SrRuTeO6 (P312)

SrRuTeO6 was derived from SrPtTeO6 (P312; itself a constructed crystal) by replacing Pt by Ru.

Method
Structure relaxed by r2SCAN in the program VASP. Relaxed separately: the hybrid HSE06 (VASP) and PBEsol (VASP).

Computing times, on virtual CPUs of a shared Intel Xeon server
Method | k-points | One run
r2SCAN (VASP) | 6×6×5 | 5.1 min on 1 CPU
PBEsol (VASP) | 6×6×5 | 2.9 min on 1 CPU
r2SCAN+SOC (VASP) | 6×6×5 | 5.4 min on 12 CPUs
r2SCAN0 (VASP) | 3×3×3 | 8.4 min on 16 CPUs
HSE06 (VASP) | 3×3×3 | 7.7 min on 16 CPUs
One run is the wall time to compute the 9-atom cell from scratch, at fixed geometry with those k-points, plus any analysis of its bands, orbitals and charges, which differs between methods. Semilocal runs correct the energies, forces and stresses of r2SCAN0 (VASP) and HSE06 (VASP) for a coarse k-mesh, and a single run's time leaves them out.

Spin-orbit coupling is left out of the properties listed below, though the crystal holds Te. The HSE06 k-mesh is coarse, which can put its gap about 0.05 eV off. Bulk SrRuTeO6 was computed with parallel spins. At its relaxed geometry under PBEsol, one antiparallel start ends about 100 meV per magnetic atom higher, and no other order was tried.

Properties
Property | r2SCAN | HSE06 | PBEsol
Band gap (eV) | 0.44 | 1.93 | 0.02
Formation energy (eV/atom) | −1.770 | −1.657 | −1.644
Spin moment per atom (μB) | 0.22 | 0.22 | 0.22
Volume per atom (Å³) | 14.18 | 14.12 | 14.12
Bulk modulus (GPa) | 104 | n/a | 102
Harmonic-mean hole mass (m_e) | 1.84 | 2.39 | n/a

In r2SCAN the valence edge is mainly Ru d and O p; the conduction edge is mainly Ru d and O p. r2SCAN0 typically makes a semiconductor's gap 0.7 eV too wide. The hybrid r2SCAN0 in the program VASP disagrees on the band gap, giving 3.14 eV. mBJ in the program VASP has no result, as it failed a test of convergence.

Stability
At 0 K, PBEsol finds no imaginary vibration at the zone centre.

Structure
The crystal is trigonal, P312 (No. 149), with a = 5.244 Å, c = 5.361 Å. Its sites are O 6l (0.6242, 0.0078, 0.296); Sr 1a (0, 0, 0); Te 1f (2/3, 1/3, 1/2); Ru 1d (1/3, 2/3, 1/2). Sr has 6 O at 2.55 Å; Te has 6 O at 1.94 Å; Ru has 6 O at 2.00 Å.